Relaxed structures: R-3m MoB2(10-14) on Fm-3m Cu(100)

4 cells of MoB2(10-14) on 15 of Cu(100), with [20-2-1] along [011]; the film is strained by +4.8% and −2.8% in the plane and −0.1% along its normal. The learned potential PET-MAD placed the film on the substrate, for up to three pairs of terminations. DFT then relaxed up to 6 Å on each side of the interface, with the rest of the substrate held and the rest of the film rigid, and the same atoms of each slab alone.

The interface (80 B, 105 Cu and 40 Mo atoms), relaxed in r2SCAN+rVV10:
225
Lattice="7.5718 0 0 0 12.6197 0 0 0 35.84" pbc="T T F"
Cu 0 2.523 6.684
Cu 2.524 2.523 6.684
Cu 5.048 2.523 6.684
Cu 0 5.047 6.684
Cu 2.524 5.047 6.684
Cu 5.048 5.047 6.684
Cu 0 7.571 6.684
Cu 2.524 7.571 6.684
Cu 5.048 7.571 6.684
Cu 0 10.095 6.684
Cu 2.524 10.095 6.684
Cu 5.048 10.095 6.684
Cu 0 12.618 6.684
Cu 2.524 12.618 6.684
Cu 5.048 12.618 6.684
Cu 1.261 1.261 8.402
Cu 3.785 1.261 8.402
Cu 6.309 1.261 8.402
Cu 1.261 3.784 8.402
Cu 3.785 3.784 8.402
Cu 6.309 3.784 8.402
Cu 1.261 6.308 8.402
Cu 3.785 6.308 8.402
Cu 6.309 6.308 8.402
Cu 1.261 8.832 8.402
Cu 3.785 8.832 8.402
Cu 6.309 8.832 8.402
Cu 1.261 11.356 8.402
Cu 3.785 11.356 8.402
Cu 6.309 11.356 8.402
Cu 0.001 0.001 10.18
Cu 2.525 0.001 10.18
Cu 5.048 0.001 10.18
Cu 0.001 2.525 10.18
Cu 2.525 2.525 10.18
Cu 5.048 2.525 10.18
Cu 0.001 5.049 10.18
Cu 2.525 5.049 10.18
Cu 5.048 5.049 10.18
Cu 0.001 7.573 10.18
Cu 2.525 7.573 10.18
Cu 5.048 7.573 10.18
Cu 0.001 10.097 10.18
Cu 2.525 10.097 10.18
Cu 5.048 10.097 10.18
Cu 1.262 1.262 11.933
Cu 3.786 1.262 11.933
Cu 6.31 1.262 11.933
Cu 1.262 3.786 11.933
Cu 3.786 3.786 11.933
Cu 6.31 3.786 11.933
Cu 1.262 6.31 11.933
Cu 3.786 6.31 11.933
Cu 6.31 6.31 11.933
Cu 1.262 8.834 11.933
Cu 3.786 8.834 11.933
Cu 6.31 8.834 11.933
Cu 1.262 11.358 11.933
Cu 3.786 11.358 11.933
Cu 6.31 11.358 11.933
Cu 2.483 0.009 13.692
Cu 5.033 0.002 13.719
Cu 7.568 0.012 13.716
Cu 2.476 2.524 13.717
Cu 5.011 2.524 13.742
Cu 7.531 2.524 13.744
Cu 2.483 5.039 13.691
Cu 5.033 5.045 13.719
Cu 7.568 5.036 13.716
Cu 0.057 7.56 13.683
Cu 2.494 7.566 13.658
Cu 5.082 7.575 13.711
Cu 0.057 10.107 13.683
Cu 2.494 10.102 13.658
Cu 5.082 10.093 13.711
Cu 3.7 8.834 15.318
Cu 3.686 6.334 15.395
Cu 6.389 6.314 15.434
Cu 6.552 8.834 15.403
Cu 3.687 11.333 15.396
Cu 6.389 11.352 15.435
Cu 3.684 1.234 15.486
Cu 6.247 1.24 15.521
Cu 1.201 1.251 15.539
Cu 1.201 3.798 15.538
Cu 3.684 3.813 15.486
Cu 6.247 3.807 15.521
Cu 1.277 6.338 15.565
Cu 1.375 8.835 15.649
Cu 1.277 11.331 15.566
Cu 5.075 7.681 16.844
Cu 5.074 9.985 16.845
Cu 4.92 5.263 17.128
Cu 4.92 12.403 17.128
Cu 4.889 2.523 17.166
Cu 2.393 2.526 17.34
Cu 7.449 2.524 17.292
Cu 7.497 5.078 17.301
Cu 7.497 12.588 17.301
Cu 2.436 5.061 17.382
Cu 2.436 12.611 17.384
Cu 0.149 7.573 17.466
Cu 0.148 10.093 17.465
Cu 2.703 7.546 17.585
Cu 2.702 10.127 17.587
B 3.869 2.524 19.032
B 3.881 5.647 19.002
B 3.926 8.834 18.968
B 3.881 12.02 19.002
Mo 5.67 1.001 19.191
Mo 5.67 4.046 19.191
Mo 5.639 7.163 19.17
B 7.294 8.833 19.189
Mo 5.639 10.504 19.17
B 7.337 2.523 19.315
B 7.322 5.674 19.258
B 7.322 11.993 19.258
B 3.49 7.251 19.733
B 3.491 10.415 19.733
B 3.497 0.956 19.772
B 3.497 4.091 19.772
Mo 1.819 5.674 20.043
B 0.066 7.261 20.041
Mo 1.794 8.833 20.009
B 0.066 10.405 20.041
Mo 1.819 11.992 20.043
B 0.084 0.944 20.091
Mo 1.831 2.524 20.068
B 0.084 4.102 20.091
B 6.285 7.258 21.348
Mo 4.541 8.834 21.319
B 6.285 10.408 21.348
B 2.804 0.945 21.428
B 6.29 0.945 21.38
Mo 4.549 2.524 21.39
B 2.804 4.102 21.428
B 6.29 4.101 21.38
Mo 4.548 5.67 21.364
B 2.797 7.258 21.398
B 2.797 10.409 21.398
Mo 4.548 11.996 21.364
B 2.454 2.524 22.238
B 2.451 5.683 22.221
B 2.444 8.834 22.199
B 2.45 11.985 22.221
Mo 0.702 0.941 22.347
Mo 0.702 4.107 22.347
Mo 0.696 7.261 22.332
Mo 0.696 10.406 22.332
B 6.498 2.523 22.397
B 6.495 5.683 22.383
B 6.492 8.833 22.367
B 6.495 11.983 22.383
B 5.175 5.678 23.643
B 5.176 8.832 23.635
B 5.175 11.986 23.643
Mo 3.424 0.946 23.683
B 5.174 2.522 23.651
Mo 3.424 4.103 23.683
Mo 3.424 7.26 23.669
Mo 3.424 10.408 23.669
B 1.669 2.525 23.791
B 1.669 5.685 23.785
B 1.666 8.835 23.776
B 1.669 11.985 23.785
B 1.318 0.95 24.579
B 1.318 4.104 24.579
B 1.318 7.259 24.579
B 1.318 10.414 24.579
B 5.371 0.94 24.707
Mo 7.131 2.522 24.652
B 5.371 4.095 24.707
Mo 7.131 5.677 24.652
B 5.371 7.25 24.707
Mo 7.131 8.832 24.652
B 5.371 10.405 24.707
Mo 7.131 11.986 24.652
B 4.036 0.95 25.962
Mo 2.282 2.529 26.013
B 4.036 4.105 25.962
Mo 2.282 5.684 26.013
B 4.036 7.26 25.962
Mo 2.282 8.839 26.013
B 4.036 10.415 25.962
Mo 2.282 11.994 26.013
B 0.517 0.949 26.126
B 0.517 4.104 26.126
B 0.517 7.258 26.126
B 0.517 10.413 26.126
B 0.175 2.527 26.927
B 0.175 5.682 26.927
B 0.175 8.837 26.927
B 0.175 11.992 26.927
Mo 5.986 0.948 26.975
B 4.258 2.527 27.017
Mo 5.986 4.103 26.975
B 4.258 5.681 27.017
Mo 5.986 7.258 26.975
B 4.258 8.836 27.017
Mo 5.986 10.413 26.975
B 4.258 11.991 27.017
Mo 1.171 0.952 28.278
Mo 1.171 4.107 28.278
Mo 1.171 7.262 28.278
Mo 1.171 10.417 28.278
B 2.874 2.529 28.409
B 2.874 5.684 28.409
B 2.874 8.838 28.409
B 2.874 11.993 28.409
B 7.126 2.53 28.693
B 7.126 5.685 28.693
B 7.126 8.839 28.693
B 7.126 11.994 28.693
B 3.286 0.95 29.06
B 3.286 4.105 29.06
B 3.286 7.26 29.06
B 3.286 10.415 29.06
B 6.63 0.951 29.228
Mo 4.955 2.527 29.176
B 6.63 4.106 29.228
Mo 4.955 5.682 29.176
B 6.63 7.261 29.228
Mo 4.955 8.837 29.176
B 6.63 10.416 29.228
Mo 4.955 11.992 29.176

The strained slab of R-3m MoB2(10-14) alone (80 B and 40 Mo atoms), relaxed in r2SCAN+rVV10:
120
Lattice="7.5718 0 0 0 12.6197 0 0 0 24" pbc="T T F"
B 3.862 2.522 6.909
B 3.862 5.677 6.909
B 3.862 8.832 6.909
B 3.862 11.987 6.909
Mo 5.567 0.945 7.019
Mo 5.567 4.1 7.019
Mo 5.567 7.255 7.019
Mo 5.567 10.41 7.019
B 7.226 2.522 7.117
B 7.226 5.677 7.117
B 7.226 8.832 7.117
B 7.226 11.987 7.117
B 3.346 0.945 7.365
B 3.346 4.1 7.365
B 3.346 7.255 7.365
B 3.346 10.41 7.365
B 0.052 0.945 7.772
B 0.052 4.1 7.772
B 0.052 7.255 7.772
B 0.052 10.41 7.772
Mo 1.78 2.522 7.904
Mo 1.78 5.677 7.904
Mo 1.78 8.832 7.904
Mo 1.78 11.987 7.904
B 2.774 0.945 9.233
B 6.246 0.945 9.154
Mo 4.514 2.522 9.201
B 2.774 4.1 9.233
B 6.246 4.099 9.154
Mo 4.514 5.677 9.201
B 2.774 7.255 9.233
B 6.246 7.254 9.154
Mo 4.514 8.832 9.201
B 2.774 10.41 9.233
B 6.246 10.409 9.154
Mo 4.514 11.987 9.201
B 2.402 2.523 10.033
B 2.402 5.678 10.033
B 2.402 8.833 10.033
B 2.402 11.988 10.033
Mo 0.652 0.945 10.174
B 6.457 2.522 10.198
Mo 0.652 4.1 10.174
B 6.457 5.677 10.198
Mo 0.652 7.255 10.174
B 6.457 8.832 10.198
Mo 0.652 10.41 10.174
B 6.457 11.986 10.198
Mo 3.385 0.945 11.503
B 5.135 2.52 11.468
Mo 3.385 4.1 11.503
B 5.135 5.675 11.468
Mo 3.385 7.255 11.503
B 5.135 8.83 11.468
Mo 3.385 10.41 11.503
B 5.135 11.985 11.468
B 1.633 2.524 11.605
B 1.633 5.679 11.605
B 1.633 8.834 11.605
B 1.633 11.989 11.605
B 1.276 0.948 12.4
B 1.276 4.103 12.4
B 1.276 7.258 12.4
B 1.276 10.413 12.4
B 5.328 0.939 12.528
Mo 7.088 2.52 12.474
B 5.328 4.094 12.528
Mo 7.088 5.675 12.474
B 5.328 7.249 12.528
Mo 7.088 8.83 12.474
B 5.328 10.404 12.528
Mo 7.088 11.985 12.474
B 3.993 0.949 13.784
Mo 2.24 2.528 13.834
B 3.993 4.104 13.784
Mo 2.24 5.683 13.834
B 3.993 7.259 13.784
Mo 2.24 8.838 13.834
B 3.993 10.414 13.784
Mo 2.24 11.992 13.834
B 0.475 0.947 13.947
B 0.475 4.102 13.947
B 0.475 7.257 13.947
B 0.475 10.412 13.947
B 0.133 2.526 14.748
B 0.133 5.681 14.748
B 0.133 8.835 14.748
B 0.133 11.99 14.748
Mo 5.943 0.947 14.796
B 4.215 2.525 14.838
Mo 5.943 4.102 14.796
B 4.215 5.68 14.838
Mo 5.943 7.257 14.796
B 4.215 8.835 14.838
Mo 5.943 10.412 14.796
B 4.215 11.99 14.838
Mo 1.128 0.951 16.1
Mo 1.128 4.106 16.1
Mo 1.128 7.261 16.1
Mo 1.128 10.415 16.1
B 2.831 2.527 16.23
B 2.831 5.682 16.23
B 2.831 8.837 16.23
B 2.831 11.992 16.23
B 7.083 2.528 16.515
B 7.083 5.683 16.515
B 7.083 8.838 16.515
B 7.083 11.993 16.515
B 3.243 0.949 16.881
B 3.243 4.104 16.881
B 3.243 7.259 16.881
B 3.243 10.414 16.881
B 6.588 0.95 17.049
Mo 4.912 2.526 16.998
B 6.588 4.105 17.049
Mo 4.912 5.681 16.998
B 6.588 7.26 17.049
Mo 4.912 8.836 16.998
B 6.588 10.415 17.049
Mo 4.912 11.991 16.998
